Relaxed structures from a DFT study of CO adsorbed on Rh(111) precovered with 4.0 CO per nm²

They can include metastable forms and reference structures, such as a clean host or a free molecule. Learned potentials proposed many of the starting structures, and made any amorphous part.

A slab (C5O5Rh64), relaxed in rev-vdW-DF2 with the first 32 atoms held:
74
Lattice="10.7803 0 0 -5.3901 9.336 0 0 0 22.5" pbc="T T F"
Rh 0 1.556 6
Rh 2.695 1.556 6
Rh 5.39 1.556 6
Rh 8.085 1.556 6
Rh -1.347 3.89 6
Rh 1.347 3.89 6
Rh 4.043 3.89 6
Rh 6.738 3.89 6
Rh -2.695 6.224 6
Rh 0 6.224 6
Rh 2.695 6.224 6
Rh 5.39 6.224 6
Rh -4.043 8.558 6
Rh -1.348 8.558 6
Rh 1.348 8.558 6
Rh 4.043 8.558 6
Rh 1.347 0.778 8.2
Rh 4.043 0.778 8.2
Rh 6.738 0.778 8.2
Rh 9.433 0.778 8.2
Rh 0 3.112 8.2
Rh 2.695 3.112 8.2
Rh 5.39 3.112 8.2
Rh 8.085 3.112 8.2
Rh -1.347 5.446 8.2
Rh 1.347 5.446 8.2
Rh 4.043 5.446 8.2
Rh 6.738 5.446 8.2
Rh -2.695 7.78 8.2
Rh 0 7.78 8.2
Rh 2.695 7.78 8.2
Rh 5.39 7.78 8.2
Rh -0.008 0.015 10.355
Rh 2.686 0.005 10.366
Rh 5.388 0.015 10.356
Rh 8.077 0.008 10.373
Rh 1.33 2.333 10.355
Rh 4.053 2.33 10.356
Rh 6.734 2.337 10.372
Rh 9.431 2.335 10.372
Rh -0.011 4.671 10.373
Rh 2.691 4.677 10.362
Rh 5.385 4.671 10.37
Rh 8.081 4.669 10.372
Rh -4.034 6.994 10.356
Rh -1.362 6.996 10.356
Rh 1.352 6.999 10.363
Rh 4.033 7.001 10.362
Rh 0.012 1.549 12.507
Rh 5.354 1.553 12.505
Rh 2.683 6.231 12.506
Rh -2.711 6.257 12.505
Rh 2.683 1.59 12.593
Rh 1.356 3.88 12.597
Rh 4.012 3.886 12.594
Rh -0.014 6.252 12.592
Rh 5.378 6.253 12.594
Rh -1.327 8.546 12.598
Rh -4.078 8.552 12.593
Rh 1.316 8.556 12.592
Rh 4.055 8.555 12.597
Rh 8.079 1.573 12.67
Rh -1.365 3.888 12.67
Rh 6.729 3.895 12.683
C 2.695 0.001 13.948
C 0.016 4.688 14
C 5.354 4.69 14.009
C 2.686 9.314 14
C 8.065 3.125 14.132
O 2.684 0.007 15.133
O 0.119 4.756 15.176
O 5.235 4.758 15.183
O 2.679 9.19 15.176
O 8.071 3.121 15.308

A slab (C5O5Rh64), relaxed in rev-vdW-DF2 with the first 32 atoms held:
74
Lattice="10.7803 0 0 -5.3901 9.336 0 0 0 22.5" pbc="T T F"
Rh 0 1.556 6
Rh 2.695 1.556 6
Rh 5.39 1.556 6
Rh 8.085 1.556 6
Rh -1.347 3.89 6
Rh 1.347 3.89 6
Rh 4.043 3.89 6
Rh 6.738 3.89 6
Rh -2.695 6.224 6
Rh 0 6.224 6
Rh 2.695 6.224 6
Rh 5.39 6.224 6
Rh -4.043 8.558 6
Rh -1.348 8.558 6
Rh 1.348 8.558 6
Rh 4.043 8.558 6
Rh 1.347 0.778 8.2
Rh 4.043 0.778 8.2
Rh 6.738 0.778 8.2
Rh 9.433 0.778 8.2
Rh 0 3.112 8.2
Rh 2.695 3.112 8.2
Rh 5.39 3.112 8.2
Rh 8.085 3.112 8.2
Rh -1.347 5.446 8.2
Rh 1.347 5.446 8.2
Rh 4.043 5.446 8.2
Rh 6.738 5.446 8.2
Rh -2.695 7.78 8.2
Rh 0 7.78 8.2
Rh 2.695 7.78 8.2
Rh 5.39 7.78 8.2
Rh 6.735 2.34 10.35
Rh 0 0.007 10.361
Rh 2.694 0.008 10.366
Rh 5.381 0.004 10.366
Rh 8.082 0.006 10.363
Rh 1.34 2.345 10.363
Rh 4.038 2.337 10.369
Rh -1.348 2.353 10.377
Rh -2.697 4.671 10.367
Rh -0.005 4.659 10.383
Rh 2.688 4.668 10.353
Rh 5.384 4.664 10.369
Rh -4.037 6.998 10.359
Rh -1.346 7 10.351
Rh 1.338 7 10.372
Rh 4.031 7.001 10.353
Rh 8.06 1.548 12.523
Rh -2.691 6.269 12.517
Rh -4.084 8.521 12.518
Rh 4.056 8.579 12.518
Rh -0.028 1.54 12.593
Rh 5.392 1.538 12.59
Rh 1.348 3.885 12.585
Rh 4.023 3.926 12.588
Rh 6.727 3.877 12.592
Rh -0.036 6.234 12.588
Rh 2.684 6.228 12.592
Rh 5.373 6.264 12.594
Rh -1.395 8.567 12.593
Rh 1.358 8.581 12.598
Rh 2.688 1.556 12.663
Rh -1.389 3.911 12.693
C 4.065 0.763 14.028
C 1.343 2.321 14.005
C 5.39 4.689 13.955
C 1.34 7.008 13.957
C -1.584 4.024 14.527
O 5.389 4.686 15.141
O 1.317 7.003 15.143
O 4.149 0.723 15.206
O 1.234 2.383 15.182
O -1.697 4.095 15.67

A slab (C5O5Rh64), relaxed in rev-vdW-DF2 with the first 32 atoms held:
74
Lattice="10.7803 0 0 -5.3901 9.336 0 0 0 22.5" pbc="T T F"
Rh 0 1.556 6
Rh 2.695 1.556 6
Rh 5.39 1.556 6
Rh 8.085 1.556 6
Rh -1.347 3.89 6
Rh 1.347 3.89 6
Rh 4.043 3.89 6
Rh 6.738 3.89 6
Rh -2.695 6.224 6
Rh 0 6.224 6
Rh 2.695 6.224 6
Rh 5.39 6.224 6
Rh -4.043 8.558 6
Rh -1.348 8.558 6
Rh 1.348 8.558 6
Rh 4.043 8.558 6
Rh 1.347 0.778 8.2
Rh 4.043 0.778 8.2
Rh 6.738 0.778 8.2
Rh 9.433 0.778 8.2
Rh 0 3.112 8.2
Rh 2.695 3.112 8.2
Rh 5.39 3.112 8.2
Rh 8.085 3.112 8.2
Rh -1.347 5.446 8.2
Rh 1.347 5.446 8.2
Rh 4.043 5.446 8.2
Rh 6.738 5.446 8.2
Rh -2.695 7.78 8.2
Rh 0 7.78 8.2
Rh 2.695 7.78 8.2
Rh 5.39 7.78 8.2
Rh 2.697 -0.001 10.364
Rh 5.387 0.001 10.355
Rh 8.079 0.001 10.365
Rh 10.77 0.001 10.354
Rh -1.346 2.334 10.362
Rh 1.342 2.343 10.354
Rh 4.035 2.344 10.37
Rh 6.728 2.339 10.352
Rh -0.003 4.673 10.365
Rh 2.687 4.672 10.367
Rh 5.386 4.671 10.361
Rh 8.076 4.675 10.352
Rh -1.35 7.005 10.355
Rh 1.364 6.993 10.395
Rh 4.035 7.007 10.367
Rh 6.726 7.004 10.37
Rh 0.022 1.543 12.512
Rh 6.756 3.88 12.512
Rh -1.331 8.549 12.515
Rh 2.652 1.554 12.598
Rh 5.372 1.565 12.592
Rh 8.061 1.598 12.593
Rh -1.396 3.89 12.592
Rh 1.318 3.887 12.588
Rh 4.035 3.907 12.598
Rh -2.712 6.236 12.592
Rh 5.372 6.222 12.598
Rh -0.037 6.258 12.6
Rh -4.062 8.596 12.598
Rh 1.3 8.573 12.6
Rh 4.03 8.585 12.588
Rh 2.707 6.217 12.675
C 8.081 0.048 13.955
C 4.035 2.326 13.964
C -0.043 4.648 13.955
C -4.039 7.013 13.964
C 2.929 6.088 14.511
O 8.065 0.034 15.141
O 4.014 2.342 15.149
O -0.041 4.669 15.141
O 6.715 7.022 15.149
O 3.048 6.018 15.652

A slab (C5O5Rh64), relaxed in rev-vdW-DF2 with the first 32 atoms held:
74
Lattice="10.7803 0 0 -5.3901 9.336 0 0 0 22.5" pbc="T T F"
Rh 0 1.556 6
Rh 2.695 1.556 6
Rh 5.39 1.556 6
Rh 8.085 1.556 6
Rh -1.347 3.89 6
Rh 1.347 3.89 6
Rh 4.043 3.89 6
Rh 6.738 3.89 6
Rh -2.695 6.224 6
Rh 0 6.224 6
Rh 2.695 6.224 6
Rh 5.39 6.224 6
Rh -4.043 8.558 6
Rh -1.348 8.558 6
Rh 1.348 8.558 6
Rh 4.043 8.558 6
Rh 1.347 0.778 8.2
Rh 4.043 0.778 8.2
Rh 6.738 0.778 8.2
Rh 9.433 0.778 8.2
Rh 0 3.112 8.2
Rh 2.695 3.112 8.2
Rh 5.39 3.112 8.2
Rh 8.085 3.112 8.2
Rh -1.347 5.446 8.2
Rh 1.347 5.446 8.2
Rh 4.043 5.446 8.2
Rh 6.738 5.446 8.2
Rh -2.695 7.78 8.2
Rh 0 7.78 8.2
Rh 2.695 7.78 8.2
Rh 5.39 7.78 8.2
Rh 2.692 0.006 10.359
Rh 5.395 0.006 10.367
Rh 10.769 0.005 10.37
Rh -1.346 2.332 10.364
Rh 1.343 2.34 10.36
Rh 4.03 2.343 10.362
Rh 6.734 2.329 10.373
Rh -0.001 4.666 10.37
Rh 2.692 4.67 10.361
Rh 5.38 4.667 10.359
Rh 8.079 4.665 10.354
Rh -1.348 7.006 10.353
Rh 1.351 7.002 10.354
Rh 4.032 7.006 10.374
Rh 6.726 7.009 10.353
Rh 2.694 9.334 10.378
Rh 6.749 3.935 12.522
Rh -2.739 6.244 12.515
Rh -1.381 8.519 12.519
Rh -3.996 8.56 12.524
Rh -0.014 1.54 12.591
Rh 2.663 1.55 12.587
Rh 8.048 1.581 12.625
Rh -1.4 3.9 12.591
Rh 1.331 3.892 12.582
Rh 4.024 3.895 12.586
Rh 2.685 6.241 12.58
Rh 5.406 6.205 12.595
Rh -0.016 6.261 12.588
Rh 1.287 8.564 12.596
Rh 5.368 1.564 12.668
Rh 4.055 8.559 12.703
C -0.011 4.669 13.947
C 6.686 0.776 14.048
C 4.002 2.356 14.008
C 4.032 6.937 14.011
C 9.968 0.55 14.151
O -0.025 4.677 15.132
O 6.766 0.697 15.223
O 3.886 2.412 15.183
O 4.031 6.795 15.186
O 9.976 0.647 15.318

A slab (C5O5Rh64), relaxed in rev-vdW-DF2 with the first 32 atoms held:
74
Lattice="10.7803 0 0 -5.3901 9.336 0 0 0 22.5" pbc="T T F"
Rh 0 1.556 6
Rh 2.695 1.556 6
Rh 5.39 1.556 6
Rh 8.085 1.556 6
Rh -1.347 3.89 6
Rh 1.347 3.89 6
Rh 4.043 3.89 6
Rh 6.738 3.89 6
Rh -2.695 6.224 6
Rh 0 6.224 6
Rh 2.695 6.224 6
Rh 5.39 6.224 6
Rh -4.043 8.558 6
Rh -1.348 8.558 6
Rh 1.348 8.558 6
Rh 4.043 8.558 6
Rh 1.347 0.778 8.2
Rh 4.043 0.778 8.2
Rh 6.738 0.778 8.2
Rh 9.433 0.778 8.2
Rh 0 3.112 8.2
Rh 2.695 3.112 8.2
Rh 5.39 3.112 8.2
Rh 8.085 3.112 8.2
Rh -1.347 5.446 8.2
Rh 1.347 5.446 8.2
Rh 4.043 5.446 8.2
Rh 6.738 5.446 8.2
Rh -2.695 7.78 8.2
Rh 0 7.78 8.2
Rh 2.695 7.78 8.2
Rh 5.39 7.78 8.2
Rh 1.341 2.343 10.356
Rh 4.04 2.341 10.371
Rh 6.732 2.346 10.356
Rh 9.424 2.341 10.37
Rh -0.003 4.665 10.353
Rh 2.695 4.665 10.354
Rh 5.393 4.67 10.37
Rh 8.079 4.67 10.369
Rh -1.353 7.003 10.369
Rh 1.343 7.007 10.364
Rh 4.037 7.004 10.367
Rh 6.733 7.005 10.371
Rh -2.7 9.33 10.355
Rh -0.001 9.331 10.359
Rh 2.694 9.332 10.36
Rh 5.391 9.329 10.354
Rh 1.337 3.932 12.514
Rh -4.057 8.624 12.518
Rh 1.338 8.594 12.517
Rh 0.012 1.541 12.597
Rh 2.668 1.542 12.59
Rh 5.406 1.543 12.59
Rh 8.053 1.547 12.587
Rh -1.331 3.882 12.592
Rh 4.008 3.886 12.59
Rh 6.73 3.915 12.578
Rh 0.008 6.209 12.594
Rh 2.67 6.217 12.59
Rh -1.359 8.558 12.585
Rh 4.032 8.559 12.585
Rh -2.71 6.229 12.665
Rh 5.386 6.229 12.675
C 4.036 2.325 13.954
C 9.429 2.325 13.96
C -1.323 7.018 14.003
C 4.012 7.015 14.009
C 6.734 5.422 14.079
O 4.041 2.324 15.139
O 9.413 2.321 15.144
O -1.226 7.079 15.18
O 3.904 7.077 15.185
O 6.735 5.303 15.251
